Relaxed crystal structures

Pa7Fe (Cmcm), relaxed in PBEsol:
{"group": "Cmcm", "cell": {"a": 3.309, "b": 10.927, "c": 19.66}, "sites": [["Pa", "4c", 0, 0.9829, 0.25], ["Pa", "8f", 0, 0.7004, 0.1622], ["Pa", "8f", 0, 0.4217, 0.1063], ["Pa", "8f", 0, 0.14, 0.0295], ["Fe", "4c", 0, 0.2893, 0.25]]}
